Relaxed structures: P41212 TeO2(100) on Fm-3m NaCl(100)

3 cells of TeO2(100) on 7 of NaCl(100), with [011] along [01-3]; the film is strained by +2.1% and −2.9% in the plane and +1.2% along its normal. The learned potential PET-MAD placed the film on the substrate, for up to three pairs of terminations. DFT then relaxed up to 6 Å on each side of the interface, with the rest of the substrate held and the rest of the film rigid, and the same atoms of each slab alone.

The interface (49 Cl, 49 Na, 96 O and 48 Te atoms), relaxed in r2SCAN+rVV10:
242
Lattice="3.9255 7.8509 0 -11.7764 3.9255 0 0 0 51.84" pbc="T T F"
Cl -1.96 1.96 6.814
Cl -9.811 5.886 6.814
Cl -5.885 5.886 6.814
Cl -1.96 5.886 6.814
Cl 1.966 5.886 6.814
Cl -5.885 9.811 6.814
Cl -1.96 9.811 6.814
Na -11.773 3.925 6.92
Na -7.848 3.925 6.92
Na -3.922 3.925 6.92
Na 0.003 3.925 6.92
Na -7.848 7.85 6.92
Na -3.922 7.85 6.92
Na 0.003 7.85 6.92
Na -5.877 1.968 9.628
Na -1.952 1.968 9.628
Na -9.803 5.893 9.628
Na -5.877 5.893 9.628
Na -1.952 5.893 9.628
Na 1.974 5.893 9.628
Na -5.877 9.819 9.628
Cl -11.774 3.925 9.659
Cl -7.848 3.925 9.659
Cl -3.923 3.925 9.659
Cl 0.002 3.925 9.659
Cl -7.848 7.85 9.659
Cl -3.923 7.85 9.659
Cl 0.002 7.85 9.659
Na 0 0 12.427
Cl -5.888 1.963 12.427
Cl -1.963 1.963 12.427
Na -7.851 3.925 12.427
Na -3.926 3.925 12.427
Na 0 3.926 12.427
Cl -9.814 5.888 12.427
Cl -5.888 5.888 12.427
Cl -1.963 5.888 12.427
Cl 1.963 5.888 12.427
Na -7.851 7.851 12.427
Na -3.925 7.851 12.427
Na 0 7.851 12.427
Cl -5.888 9.814 12.427
Cl 0 0 15.202
Na -5.888 1.963 15.202
Na -1.963 1.963 15.202
Cl -7.851 3.925 15.202
Cl -3.926 3.925 15.202
Cl 0 3.926 15.202
Na -9.814 5.888 15.202
Na -5.888 5.888 15.202
Na -1.963 5.888 15.202
Na 1.963 5.888 15.202
Cl -7.851 7.851 15.202
Cl -3.925 7.851 15.202
Cl 0 7.851 15.202
Na -5.888 9.814 15.202
Na 0 0 17.978
Cl -5.888 1.963 17.978
Cl -1.963 1.963 17.978
Na -7.851 3.925 17.978
Na -3.926 3.925 17.978
Na 0 3.926 17.978
Cl -9.814 5.888 17.978
Cl -5.888 5.888 17.978
Cl -1.963 5.888 17.978
Cl 1.963 5.888 17.978
Na -7.851 7.851 17.978
Na -3.925 7.851 17.978
Na 0 7.851 17.978
Cl -5.888 9.814 17.978
Cl 0.021 3.923 20.623
Cl -7.85 3.893 20.72
Cl -3.919 7.882 20.718
Na -5.833 1.971 20.782
Na -2.021 2.006 20.794
Cl -3.952 3.939 20.769
Na -9.77 5.886 20.76
Na -5.885 5.887 20.812
Na -1.996 5.862 20.784
Na 2.041 5.882 20.814
Cl -7.844 7.818 20.769
Cl 0.006 7.831 20.822
Na -5.983 9.822 20.754
Cl -0.023 0.076 20.866
Na 0.103 3.892 23.149
Na -7.742 3.955 23.328
Na -4.146 7.866 23.314
Cl -5.962 9.911 23.535
Cl -1.839 5.863 23.621
Na 0.114 7.863 23.567
Cl -1.988 2.105 23.674
Cl 1.958 5.796 23.668
Cl -9.761 5.87 23.77
Cl -5.878 5.88 23.754
Na 3.728 7.886 23.797
Cl -2.085 9.717 23.808
Na -7.687 7.96 24.623
Na -4.024 3.997 24.818
Te -9.473 3.935 26.188
Te -0.466 3.89 26.169
O -11.29 4.338 26.281
Te -2.829 7.864 26.284
O -4.548 8.557 26.418
O -2.239 4.326 26.502
O 0.487 5.297 26.919
O -7.323 8.605 26.866
O -8.608 5.387 26.994
O 1.694 8.544 26.998
O -4.803 4.648 27.062
O -1.797 9.165 27.13
O -0.178 2.733 27.669
O -2.824 6.721 27.83
O -5.487 10.717 27.795
Te -0.795 0.876 28.07
Te -5.991 8.818 28.073
Te -3.426 4.863 28.234
Te -6.329 2.868 28.43
Te 0.184 6.785 28.417
Te -8.998 6.813 28.464
O 1.965 6.502 28.981
O -7.208 6.604 29.032
O -4.56 2.726 29.078
O -9.899 5.481 29.444
O -0.706 5.461 29.437
O -3.325 9.414 29.445
O -1.943 1.994 29.493
O -4.635 5.995 29.523
O -7.24 9.817 29.469
O -6.72 4.074 30.11
O -0.133 7.979 30.117
O -9.329 7.946 30.21
Te -3.424 1.824 30.649
Te -8.698 9.666 30.648
Te -6.116 5.773 30.662
Te -9.493 3.972 30.848
Te -0.323 3.972 30.842
Te -2.949 7.904 30.847
O -11.307 4.249 31.366
O -2.14 4.253 31.363
O -4.765 8.191 31.366
O -8.537 5.216 31.895
O 0.622 5.216 31.895
O -1.995 9.141 31.895
O -2.166 0.791 31.97
O -4.783 4.717 31.97
O -7.4 8.642 31.97
O -0.111 2.769 32.577
O -2.728 6.695 32.577
O -5.345 10.62 32.577
Te -0.62 1.002 33.029
Te -3.237 4.928 33.029
Te -5.854 8.853 33.029
Te -6.397 2.846 33.297
Te -9.014 6.772 33.297
Te 0.145 6.772 33.297
O -4.576 2.526 33.8
O -7.193 6.451 33.8
O 1.966 6.451 33.8
O -9.958 5.502 34.309
O -0.799 5.502 34.309
O -3.416 9.427 34.309
O -1.949 2.074 34.382
O -4.566 6 34.382
O -7.183 9.925 34.382
O -6.624 4.029 34.989
O -9.241 7.954 34.989
O -0.081 7.954 34.989
Te -3.484 1.863 35.452
Te -6.101 5.788 35.452
Te -8.718 9.714 35.452
Te -9.482 3.945 35.713
Te -0.323 3.945 35.713
Te -2.94 7.871 35.713
O -11.305 4.284 36.208
O -2.146 4.284 36.208
O -4.763 8.209 36.208
O -8.537 5.216 36.727
O 0.622 5.216 36.727
O -1.995 9.141 36.727
O -2.166 0.791 36.802
O -4.783 4.717 36.802
O -7.4 8.642 36.802
O -0.111 2.769 37.41
O -2.728 6.695 37.41
O -5.345 10.62 37.41
Te -0.62 1.002 37.861
Te -3.237 4.928 37.861
Te -5.854 8.853 37.861
Te -6.397 2.846 38.129
Te -9.014 6.772 38.129
Te 0.145 6.772 38.129
O -4.576 2.526 38.632
O -7.193 6.451 38.632
O 1.966 6.451 38.632
O -9.958 5.502 39.141
O -0.799 5.502 39.141
O -3.416 9.427 39.141
O -1.949 2.074 39.214
O -4.566 6 39.214
O -7.183 9.925 39.214
O -6.619 4.001 39.867
O -9.236 7.926 39.867
O -0.077 7.926 39.867
Te -3.432 1.819 40.352
Te -6.049 5.745 40.352
Te -8.665 9.671 40.352
Te -9.499 3.974 40.525
Te -0.34 3.974 40.525
Te -2.957 7.9 40.525
O -11.296 4.221 41.117
O -2.137 4.221 41.117
O -4.754 8.147 41.117
O -8.617 5.324 41.499
O 0.543 5.325 41.499
O -2.074 9.25 41.499
O -2.101 0.859 41.696
O -4.718 4.784 41.696
O -7.335 8.709 41.696
O 0.015 2.805 42.241
O -2.602 6.731 42.241
O -5.219 10.656 42.241
Te -0.538 1.084 42.778
Te -3.155 5.009 42.778
Te -5.773 8.935 42.778
Te -6.472 2.673 43.073
Te -9.089 6.598 43.073
Te 0.071 6.598 43.073
O -4.565 2.122 43.447
O -7.182 6.048 43.447
O 1.977 6.048 43.447
O -10.056 5.347 43.973
O -0.896 5.347 43.973
O -3.513 9.273 43.973
O -1.853 2.154 44.225
O -4.47 6.08 44.225
O -7.087 10.005 44.225
O -6.14 3.834 44.927
O -8.757 7.76 44.927
O 0.402 7.76 44.927
Te -3.501 1.779 45.01
Te -6.118 5.704 45.01
Te -8.734 9.63 45.01

The strained slab of P41212 TeO2(100) alone (96 O and 48 Te atoms), relaxed in r2SCAN+rVV10:
144
Lattice="3.9255 7.8509 0 -11.7764 3.9255 0 0 0 32" pbc="T T F"
Te -9.592 3.894 6.612
Te -0.432 3.894 6.612
Te -3.05 7.819 6.612
O -11.323 4.529 6.825
O -2.163 4.53 6.825
O -4.781 8.454 6.825
O -8.57 5.302 7.245
O 0.59 5.302 7.245
O -2.027 9.227 7.245
O -2.246 0.749 7.54
O -4.863 4.674 7.54
O -7.481 8.6 7.539
O -0.253 2.843 8.192
O -2.87 6.768 8.191
O -5.488 10.694 8.192
Te -0.786 0.954 8.584
Te -3.403 4.879 8.584
Te -6.02 8.805 8.583
Te -6.305 2.887 8.807
Te -8.921 6.813 8.808
Te 0.238 6.813 8.808
O -4.531 2.585 9.381
O -7.147 6.511 9.381
O 2.012 6.511 9.381
O -9.823 5.467 9.799
O -0.664 5.467 9.799
O -3.281 9.392 9.799
O -1.931 2.071 9.977
O -4.549 5.995 9.977
O -7.165 9.922 9.977
O -6.617 4.032 10.523
O -9.234 7.959 10.523
O -0.075 7.959 10.524
Te -3.45 1.833 11.061
Te -6.067 5.758 11.061
Te -8.683 9.684 11.061
Te -9.478 3.988 11.246
Te -0.319 3.988 11.245
Te -2.936 7.913 11.245
O -11.29 4.287 11.762
O -2.131 4.287 11.762
O -4.748 8.212 11.762
O -8.527 5.228 12.301
O 0.632 5.228 12.301
O -1.985 9.153 12.301
O -2.156 0.803 12.376
O -4.773 4.729 12.376
O -7.39 8.654 12.376
O -0.1 2.781 12.983
O -2.717 6.707 12.983
O -5.334 10.632 12.983
Te -0.61 1.014 13.435
Te -3.227 4.94 13.435
Te -5.844 8.865 13.435
Te -6.387 2.858 13.702
Te -9.004 6.784 13.702
Te 0.156 6.784 13.702
O -4.566 2.538 14.206
O -7.183 6.463 14.206
O 1.976 6.463 14.206
O -9.948 5.514 14.714
O -0.789 5.514 14.714
O -3.406 9.439 14.714
O -1.939 2.086 14.788
O -4.556 6.012 14.788
O -7.173 9.937 14.788
O -6.613 4.041 15.395
O -9.23 7.966 15.395
O -0.071 7.966 15.395
Te -3.474 1.875 15.857
Te -6.091 5.8 15.857
Te -8.708 9.726 15.857
Te -9.472 3.957 16.119
Te -0.313 3.957 16.119
Te -2.929 7.883 16.119
O -11.295 4.296 16.613
O -2.136 4.296 16.613
O -4.753 8.221 16.613
O -8.527 5.228 17.133
O 0.632 5.228 17.133
O -1.985 9.153 17.133
O -2.156 0.803 17.208
O -4.773 4.729 17.208
O -7.39 8.654 17.208
O -0.1 2.781 17.815
O -2.717 6.707 17.815
O -5.334 10.632 17.815
Te -0.61 1.014 18.267
Te -3.227 4.94 18.267
Te -5.844 8.865 18.267
Te -6.387 2.858 18.534
Te -9.004 6.784 18.534
Te 0.156 6.784 18.534
O -4.566 2.538 19.038
O -7.183 6.463 19.038
O 1.976 6.463 19.038
O -9.948 5.514 19.547
O -0.789 5.514 19.547
O -3.406 9.439 19.547
O -1.939 2.086 19.62
O -4.556 6.012 19.62
O -7.173 9.937 19.62
O -6.609 4.013 20.273
O -9.226 7.938 20.273
O -0.067 7.938 20.273
Te -3.421 1.832 20.758
Te -6.038 5.757 20.758
Te -8.655 9.682 20.758
Te -9.489 3.986 20.931
Te -0.33 3.986 20.931
Te -2.947 7.912 20.931
O -11.286 4.233 21.523
O -2.127 4.233 21.523
O -4.744 8.159 21.523
O -8.606 5.337 21.905
O 0.553 5.337 21.905
O -2.064 9.262 21.905
O -2.091 0.87 22.102
O -4.708 4.796 22.102
O -7.325 8.721 22.102
O 0.025 2.817 22.646
O -2.592 6.743 22.646
O -5.209 10.668 22.646
Te -0.528 1.096 23.184
Te -3.145 5.021 23.184
Te -5.762 8.947 23.184
Te -6.462 2.685 23.479
Te -9.079 6.61 23.479
Te 0.081 6.61 23.479
O -4.555 2.134 23.853
O -7.172 6.06 23.853
O 1.988 6.06 23.853
O -10.045 5.359 24.379
O -0.886 5.359 24.379
O -3.503 9.285 24.379
O -1.843 2.166 24.631
O -4.46 6.091 24.631
O -7.077 10.017 24.631
O -6.13 3.846 25.333
O -8.747 7.772 25.333
O 0.413 7.772 25.333
Te -3.49 1.791 25.416
Te -6.107 5.716 25.416
Te -8.724 9.642 25.416
